Relaxed structures: amorphous Sn56Mg24W20 oxide

A learned potential made each cell by melting and quenching, and DFT then relaxed it at 0 K.

A cell of the glass, with its volume free (Mg8O67Sn19W7), relaxed in r2SCAN+rVV10:
101
Lattice="11.0161 0 0 0 11.0161 0 0 0 11.0161" pbc="T T T"
Sn 8.322 8.229 0.076
O 0.765 9.647 0.132
Sn 7.582 2.269 0.596
Sn 10.692 3.316 0.741
W 5.029 10.555 0.727
O 0.224 1.405 0.755
O 10.938 5.316 0.909
O 3.797 6.083 1.012
O 7.368 6.596 1.115
Sn 1.859 5.637 1.216
Mg 5.42 7.195 1.248
O 8.816 3.906 1.312
O 2.607 3.636 1.376
O 9.817 7.759 1.447
O 7.875 9.58 1.515
O 8.753 1.164 1.728
Sn 4.58 4.195 1.714
O 5.025 9.04 1.667
O 4.421 0.737 1.924
Sn 9.154 5.85 1.919
O 6.141 2.802 1.965
Sn 0.563 9.045 1.999
O 1.378 7.307 2.304
O 10.282 10.382 2.591
O 0.16 3.208 2.726
O 5.479 5.696 2.932
W 8.4 10.521 2.946
Mg 10.699 1.303 2.974
O 6.65 0.288 3.071
O 2.187 5.23 3.241
O 1.983 9.64 3.279
O 4.168 3.075 3.391
W 5.479 1.654 3.494
Sn 2.053 3.201 3.479
O 10.304 5.831 3.629
O 8.037 5.274 3.702
O 1.516 1.318 3.889
O 8.21 9.263 4.161
O 9.131 0.821 4.281
Sn 1.154 6.579 4.253
W 6.435 5.956 4.491
O 4.332 0.718 4.61
O 6.609 2.35 4.668
Sn 2.361 10.771 4.836
O 6.196 7.65 4.88
O 10.902 8.187 4.872
O 9.278 3.353 5.152
O 2.405 3.837 5.331
W 9.536 5.073 5.272
O 2.51 7.517 5.336
O 5.729 4.872 5.661
O 0.243 5.464 5.746
Sn 8.2 1.509 5.861
O 8.171 6.238 5.855
O 0.567 10.653 5.935
Mg 7.397 9.086 5.951
O 6.821 11 6.019
O 3.623 9.737 6.154
W 10.732 8.912 6.519
O 2.59 1.08 6.624
Sn 4.914 0.228 6.693
O 9.238 9.836 6.682
Sn 3.114 3.1 6.948
O 4.892 2.181 7.057
W 2.873 7.703 7.139
O 9.824 1.687 7.218
O 4.621 7.253 7.219
Sn 0.708 1.19 7.334
O 7.478 2.591 7.357
Mg 5.97 3.865 7.437
O 9.581 4.776 7.481
O 10.124 7.475 7.468
O 1.301 8.867 7.602
O 2.056 6.241 7.695
O 7.223 8.202 7.732
O 1.358 3.049 7.905
Sn 8.358 6.518 7.94
O 4.12 4.377 8.144
O 6.894 5.285 8.323
O 5.616 10.421 8.367
Sn 8.955 3.049 8.64
Mg 0.671 4.827 8.558
Sn 5.483 8.403 8.776
O 3.4 8.551 8.877
O 0.757 0.182 9.023
Mg 7.369 10.766 9.497
Mg 2.064 9.78 9.609
O 10.537 3.623 9.763
Sn 3.931 5.412 9.808
O 8.839 1.28 9.862
O 8.625 6.639 9.916
O 9.095 9.718 9.99
O 7.552 3.48 10.053
O 5.342 6.812 10.058
O 1.975 5.428 10.164
Mg 6.961 5.36 10.293
O 6.463 9.131 10.44
Sn 10.419 0.105 10.514
O 3.677 10.488 10.64
O 5.226 4.252 10.857
O 6.373 0.683 11.015

A cell of the glass, with its volume free (Mg8O67Sn19W7), relaxed in r2SCAN+rVV10:
101
Lattice="11.1344 0 0 0 11.1344 0 0 0 11.1344" pbc="T T T"
Sn 8.908 5.418 0.122
O 8.419 9.54 0.096
O 0.333 2.516 0.232
O 6.878 5.599 0.263
O 2.142 7.608 0.572
Sn 4.143 7.908 0.643
O 5.022 3.595 0.89
O 8.791 3.584 0.867
O 5.873 8.812 0.856
Sn 4.483 0.162 1.044
O 2.597 4.741 0.982
O 9.115 7.075 1.066
O 9.326 0.949 1.18
Sn 1.043 5.92 1.159
O 10.924 9.206 1.153
W 10.199 2.526 1.371
Sn 7.666 8.367 1.537
O 3.468 9.599 1.654
O 4.557 6.48 2.051
Sn 1.555 9.086 2.103
O 10.916 4.558 2.155
O 0.975 11.078 2.237
O 3.498 1.623 2.253
Sn 3.542 3.677 2.306
Mg 9.986 10.579 2.393
O 5.609 11.072 2.719
O 1.089 7.109 2.776
O 8.292 9.593 2.938
O 7.002 7.007 2.98
O 10.838 2.177 3.126
Sn 1.742 1.331 3.34
O 2.002 3.327 3.589
O 4.759 4.449 3.639
W 5.498 6.185 3.608
O 6.784 2.087 3.929
Sn 0.054 4.042 4.101
O 9.837 7.5 4.201
O 1.775 9.148 4.166
O 10.242 10.581 4.345
W 5.779 0.513 4.402
O 9.211 4.341 4.628
O 4.662 7.287 4.667
Sn 0.669 7.508 4.744
O 6.859 5.239 4.783
Sn 8.728 9.467 4.943
O 2.016 0.705 5.16
O 0.739 5.531 5.177
Sn 8.627 6.261 5.18
O 4.437 10.511 5.186
O 7.131 10.834 5.166
Sn 7.52 3.288 5.29
O 4.798 1.807 5.429
Mg 3.552 8.734 5.541
Mg 0.58 10.529 5.606
O 0.32 2.81 5.677
O 7.696 7.922 5.771
O 2.178 7.431 6.197
O 10.997 8.73 6.259
Sn 3.51 0.731 6.558
O 8.51 2.178 6.579
O 3.659 4.568 6.567
Mg 1.93 5.509 6.802
O 10.967 0.601 7.028
O 6.649 3.936 7.024
O 9.422 6.252 7.033
O 8.719 9.956 6.986
O 4.613 8.35 7.241
O 2.281 10.036 7.226
W 0.433 2.38 7.415
Mg 8.568 8.106 7.647
W 4.906 4.141 7.729
Sn 9.08 0.555 7.816
O 2.109 1.753 7.803
O 0.623 4.23 7.845
Sn 1.079 8.391 7.765
O 4.696 2.395 7.97
O 5.616 5.996 8.086
O 4.456 11.088 8.171
O 1.282 6.553 8.437
Mg 8.115 3.215 8.457
O 10.138 2.411 8.57
Sn 10.585 5.749 8.66
W 5.295 7.693 8.701
O 6.936 8.29 8.844
O 7.6 1.284 8.987
O 10.076 7.861 9.007
Mg 5.662 1.161 9.193
Sn 2.903 10.393 9.233
O 8.876 4.901 9.327
O 4.034 4.465 9.383
O 1.12 9.432 9.522
O 6.412 3.675 9.629
O 9.744 10.989 9.602
O 4.068 8.796 9.815
O 4.798 6.569 10.38
Sn 10.262 9.281 10.42
W 5.439 4.719 10.699
Mg 8.003 0.288 10.768
O 3.11 0.446 10.755
O 10.933 5.628 10.757
O 6 0.638 11.052

A cell of the glass, with its volume free (Mg8O67Sn19W7), relaxed in r2SCAN+rVV10:
101
Lattice="10.9215 0 0 0 10.9215 0 0 0 10.9215" pbc="T T T"
O 3.163 4.576 0.577
O 0.069 5.447 0.581
Sn 0.556 0.65 0.67
O 7.258 1.031 0.871
O 0.89 2.708 0.904
Mg 0.384 7.47 0.86
Mg 2.731 9.505 0.899
W 5.453 1.709 0.986
O 5.994 3.438 1.107
O 8.872 9.078 1.204
O 0.627 9.538 1.303
O 3.644 1.76 1.491
O 2.292 7.506 1.526
Sn 7.013 9.876 1.542
Sn 7.277 5.04 1.571
Sn 3.835 6.204 1.575
O 5.822 6.475 1.725
O 8.732 3.572 1.814
O 5.222 10.775 1.79
Sn 2.513 3.301 2.132
Mg 8.643 1.664 2.333
Sn 10.235 4.754 2.339
O 10.424 0.749 2.389
O 8.774 6.26 2.369
O 2.966 9.858 2.824
Sn 10.24 9.714 2.872
O 1.185 4.491 2.983
O 3.956 4.508 2.998
O 0.076 7.625 3.063
O 6.607 8.595 3.147
O 7.952 10.86 3.097
O 5.551 1.83 3.279
O 3.991 7.246 3.377
Sn 4.044 0.403 3.592
O 6.616 4.907 3.605
Sn 2.148 8.182 3.677
O 2.665 2.107 3.833
Sn 5.884 6.85 3.866
O 9.159 2.399 4.189
Sn 5.332 3.55 4.182
Sn 9.421 6.959 4.331
O 10.038 5.091 4.363
O 0.837 9.731 4.403
O 9.132 8.985 4.459
Sn 7.183 9.842 4.656
Mg 0.967 4.986 4.86
O 5.333 10.444 4.939
O 1.981 6.587 5.036
O 7.575 6.775 5.047
O 3.163 0.495 5.503
O 6.782 2.938 5.629
W 8.389 2.157 5.725
O 4.084 3.469 5.684
O 2.842 8.924 5.651
O 8.184 0.356 5.865
W 2.61 2.383 5.923
O 5.163 6.847 5.866
O 0.848 1.087 6.058
O 1.35 3.617 6.076
W 1.332 10.292 6.214
O 10.081 6.953 6.382
Sn 3.19 7.098 6.549
O 7.109 8.939 6.465
Mg 4.264 10.169 6.645
Sn 7.006 6.992 7.001
Mg 8.86 9.648 6.993
O 10.812 9.577 7.03
O 9.503 2.586 7.061
O 7.556 5.183 7.514
O 3.059 2.046 7.601
O 2.372 10.4 7.71
O 3.622 5.586 7.792
O 1.487 7.37 7.772
O 3.971 8.323 7.997
W 10.663 7.162 8.109
O 8.849 8.063 8.313
O 5.411 10.334 8.324
O 8.504 10.765 8.549
O 7.425 2.238 8.732
O 10.635 5.514 8.734
O 6.292 7.391 8.873
Mg 2.233 1.009 9.001
Sn 9.435 1.637 8.955
O 0.476 1.975 9.233
Sn 7.414 4.182 9.197
Mg 6.654 0.549 9.292
O 2.134 4.031 9.311
W 5.175 8.769 9.261
O 5.256 4.05 9.369
W 3.722 4.946 9.478
O 9.32 3.434 9.905
O 10.705 8.107 9.89
Sn 9.029 9.322 10.041
Sn 0.327 3.939 10.145
O 5.098 1.396 10.214
O 4.052 6.517 10.315
O 6.92 9.558 10.39
O 9.806 0.292 10.553
O 7.554 5.494 10.61
O 2.206 0.129 10.7
O 4.337 9.005 10.798

A cell of the glass, with its volume free (Mg8O64Sn19W6), relaxed in r2SCAN+rVV10:
97
Lattice="10.7646 0 0 0 10.7646 0 0 0 10.7646" pbc="T T T"
O 4.35 4.973 0.173
W 6.673 1.061 0.449
Sn 10.119 2.741 0.423
O 8.39 1.648 0.491
O 5.337 7.795 0.527
O 1.645 5.195 0.642
O 9.696 9.504 0.628
O 3.334 2.675 0.702
O 2.481 7.971 0.685
Sn 8.678 5.561 0.857
O 7.048 9.867 0.856
O 10.423 6.701 1.084
O 0.388 1.272 1.178
O 6.804 4.841 1.165
Sn 5.097 3.566 1.363
Mg 2.373 1.196 1.495
O 9.863 4.189 1.863
O 5.804 1.576 1.988
O 7.736 7.321 1.951
O 4.153 9.559 1.988
O 1.115 9.897 1.997
W 6.164 8.178 2.158
Sn 0.771 5.529 2.457
Sn 9.949 10.154 2.596
Sn 2.486 8.624 2.714
O 8.397 0.573 2.766
O 4.402 4.022 3.204
O 2.348 6.706 3.241
O 5.283 7.091 3.246
O 6.465 9.604 3.199
Mg 4.846 0.322 3.341
O 3.079 1.247 3.299
O 1.345 3.874 3.372
O 10.047 8.307 3.379
Mg 4.03 5.811 3.999
O 10.451 5.851 4.155
Sn 2.907 2.995 4.251
O 10.328 0.381 4.364
O 1.905 9.349 4.549
Sn 8.394 1.287 4.613
O 7.903 6.079 4.603
O 4.493 9.516 4.634
O 6.388 0.93 4.717
W 9.219 7.275 4.686
O 8.893 3.133 4.974
Mg 0.027 3.81 4.95
O 8.085 8.729 4.99
Sn 6.426 9.767 5.3
O 1.339 2.294 5.416
Sn 1.24 0.344 5.462
O 3.216 4.773 5.506
O 4.073 2.106 5.689
Mg 7.733 4.504 5.773
Sn 3.307 8.962 6.135
O 5.943 4.151 6.4
O 4.303 7.152 6.442
O 9.892 7.347 6.384
O 8.12 0.264 6.466
O 1.796 7.657 6.714
O 0.634 4.577 6.761
Sn 2.256 5.747 6.941
O 2.515 10.577 6.897
O 7.04 7.281 7.03
O 5.396 9.519 6.977
O 10.629 10.468 6.954
W 4.837 2.937 7.063
O 8.628 4.955 7.447
Mg 0.292 8.606 7.572
O 9.492 2.303 7.697
O 5.807 1.682 7.782
W 5.433 7.566 7.935
W 9.288 0.554 7.95
Sn 8.696 6.837 8.078
O 3.587 3.525 8.26
Sn 10.262 4.199 8.378
O 9.171 8.796 8.483
Mg 5.969 10.628 8.452
O 5.462 5.996 8.719
O 3.932 8.421 8.825
O 10.505 6.219 8.912
O 2.374 5.768 8.954
O 6.434 8.692 9.108
O 7.827 0.199 9.153
O 10.425 0.576 9.411
O 0.94 8.645 9.421
O 0.816 3.257 9.673
Sn 2.758 4.046 10.109
O 9.094 4.114 10.1
O 7.98 6.832 10.104
O 5.232 0.11 10.245
Sn 8.128 9.009 10.192
Sn 1.155 6.859 10.305
O 6.06 2.541 10.409
O 2.586 0.011 10.631
Mg 5.903 6.024 10.585
Sn 3.95 9.283 10.654
Sn 0.711 10.197 10.658

A cell of the glass, with its volume free (Mg8O67Sn19W7), relaxed in r2SCAN+rVV10:
101
Lattice="10.9549 0 0 0 10.9549 0 0 0 10.9549" pbc="T T T"
O 10.441 9.909 0.048
O 2.906 2.686 0.054
Mg 9.352 2.686 0.065
O 4.632 0.682 0.193
W 9.17 8.673 0.194
O 7.854 4.202 0.274
O 4.744 4.863 0.273
W 2.786 8.559 0.274
O 4.495 8.968 0.366
W 6.514 1.011 0.491
O 1.067 7.24 0.602
O 0.119 1.582 0.695
O 6.976 6.779 0.718
O 8.313 1.193 1.031
Mg 6.286 8.618 1.146
O 6.027 2.486 1.322
Sn 1.278 3.095 1.276
O 10 5.922 1.42
O 2.273 4.947 1.512
Sn 0.69 10.846 1.538
Mg 4.105 2.052 1.634
O 6.33 10.574 1.734
O 3.357 7.315 1.757
O 9.059 8.477 1.931
Sn 8.2 5.11 2.024
O 1.814 9.257 2.024
Sn 4.178 5.466 2.125
O 2.25 1.408 2.271
O 9.101 3.339 2.437
Sn 0.758 6.02 2.386
O 10.146 0.041 2.876
O 6.122 4.998 2.853
Sn 8.711 1.499 3.047
O 4.073 3.629 3.076
O 0.617 4.008 3.059
O 6.363 8.455 3.167
O 8.25 6.394 3.549
O 3.896 10.032 3.508
O 4.878 1.383 3.581
Sn 2.937 8.27 3.579
O 1.226 7.208 3.821
Mg 8.487 8.562 3.835
Sn 5.894 10.418 3.758
O 4.29 6.656 3.936
O 7.826 10.883 4.022
Sn 2.944 0.876 4.117
O 7.117 2.623 4.074
W 5.535 3.378 4.285
Sn 6.365 6.654 4.263
O 1.218 10.814 4.263
O 10.11 1.82 4.656
Sn 0.357 3.431 4.97
O 10.022 9.225 4.97
O 2.184 2.54 5.078
W 10.593 10.897 5.165
O 5.954 4.928 5.371
O 7.403 7.898 5.491
O 2.451 8.715 5.494
O 0.426 5.309 5.554
O 5.526 10.009 5.734
O 4.838 2.764 5.81
Mg 0.811 7.427 5.799
O 3.316 0.512 6.067
O 8.403 5.449 6.41
O 9.047 0.615 6.618
Sn 3.713 9.613 6.711
O 0.477 10.931 6.719
Sn 3.138 2.288 6.977
O 0.361 3.124 6.993
O 10.13 7.494 6.993
Sn 6.63 8.845 7.027
Mg 6.657 4.473 7.222
O 1.945 6.768 7.237
O 4.832 7.978 7.248
O 7.179 2.561 7.279
O 3.012 4.198 7.452
Sn 1.139 4.995 7.473
W 8.932 6.434 7.758
W 7.984 1.158 7.974
Mg 0.07 1.482 8.01
O 7.101 10.488 8.012
Mg 3.646 6.716 8.144
O 7.621 7.664 8.27
O 1.918 1.538 8.493
O 3.919 10.249 8.531
O 10.381 5.353 8.557
O 4.349 2.327 8.734
O 7.721 5.127 8.765
O 5.069 5.298 8.754
O 9.376 1.679 9.086
O 1.917 5.165 9.502
Sn 3.615 4.052 9.603
Sn 3.291 0.746 9.7
O 6.92 1.37 9.723
O 2.859 7.734 9.686
O 9.605 7.262 10.001
Sn 6.541 5.418 10.298
Sn 0.138 5.841 10.412
O 7.639 9.42 10.691
O 2.126 10.335 10.795
O 10.931 3.941 10.94

A cell of the glass, with its volume free (Mg9O68Sn19W7), relaxed in r2SCAN+rVV10:
103
Lattice="11.0249 0 0 0 11.0249 0 0 0 11.0249" pbc="T T T"
O 10.748 6.454 0.122
O 7.866 2.075 0.323
O 5.193 7.536 0.347
Sn 2.469 10.773 0.348
O 9.266 4.381 0.502
O 9.697 0.147 0.644
O 6.696 9.868 0.679
Sn 6.284 0.855 0.843
O 2.188 1.71 0.83
O 4.44 10.709 0.783
Mg 9.645 2.518 1.129
O 6.073 4.967 1.134
O 2.81 6.069 1.081
O 0.821 3.933 1.393
W 5.269 8.911 1.42
Sn 4.373 4.15 1.564
O 8.137 6.916 1.601
Sn 0.92 5.999 1.73
O 5.245 2.307 1.946
Mg 7.908 4.911 1.867
O 1.389 10.357 1.971
O 3.57 8.932 2.182
O 11.005 7.742 2.342
O 9.095 9.333 2.646
O 10.648 1.738 2.664
Sn 1.508 2.43 2.733
O 8.365 3.132 2.686
Mg 10.559 10.735 2.734
O 6.505 0.318 2.861
W 9.269 7.374 2.864
O 3.18 3.731 3.044
O 6.086 8.559 3.032
O 9.576 5.596 3.326
O 2.956 1.138 3.384
Sn 2.598 10.14 3.603
O 1.241 5.847 3.656
Sn 5.01 1.43 3.808
Sn 7.555 9.798 3.825
O 8.99 0.342 4.104
W 8.595 2.117 4.151
O 8.301 7.768 4.427
O 1.079 3.325 4.484
O 0.785 10.601 4.469
O 4.409 10.674 4.599
O 6.939 2.073 4.732
Mg 10.686 4.717 4.797
O 3.097 8.542 4.796
O 3.596 5.611 5.106
Sn 1.996 6.905 5.164
O 4.607 2.735 5.265
Sn 2.851 3.752 5.29
O 9.439 3.089 5.394
O 0.188 8.095 5.408
O 6.833 9.903 5.646
Sn 4.965 9.152 5.762
Mg 7.519 6.724 5.937
O 5.677 7.324 5.984
O 0.83 5.577 6.223
O 9.137 5.616 6.168
Sn 0.396 10.02 6.323
O 2.116 2.069 6.382
O 9.475 10.494 6.603
O 6.351 4.865 6.652
O 2.399 10.317 6.782
Mg 8.316 3.994 6.927
Sn 10.484 6.898 6.896
Sn 4.573 5.969 6.961
O 2.871 7.149 7.094
Sn 5.406 3.038 7.298
O 3.679 4.127 7.257
O 8.555 7.997 7.298
O 7.284 2.275 7.366
O 4.35 1.203 7.613
O 4.579 9.22 7.71
W 2.426 1.035 7.758
O 0.599 8.623 7.862
W 8.527 9.692 7.948
O 0.591 0.434 8.098
Sn 2.682 8.804 8.24
O 6.892 10.066 8.378
O 10.338 6.543 8.812
Mg 5.101 10.785 8.821
O 9.091 3.972 8.872
O 8.896 0.7 8.978
O 4.591 6.196 9.021
O 2.323 2.145 9.133
O 6.107 3.763 9.198
Sn 7.489 2.296 9.388
O 9.574 9.405 9.431
O 3.09 10.566 9.393
O 1.297 4.857 9.6
O 5.936 1.091 9.925
O 2.188 7.809 9.907
Mg 0.154 8.101 9.89
W 9.444 5.399 10.021
O 7.887 6.195 9.977
W 10.372 0.307 10.062
Sn 2.915 5.947 10.08
Mg 6.037 5.521 10.211
O 10.894 2.05 10.409
O 0.732 10.114 10.405
Sn 1.63 3.217 10.632
O 3.587 3.993 10.77
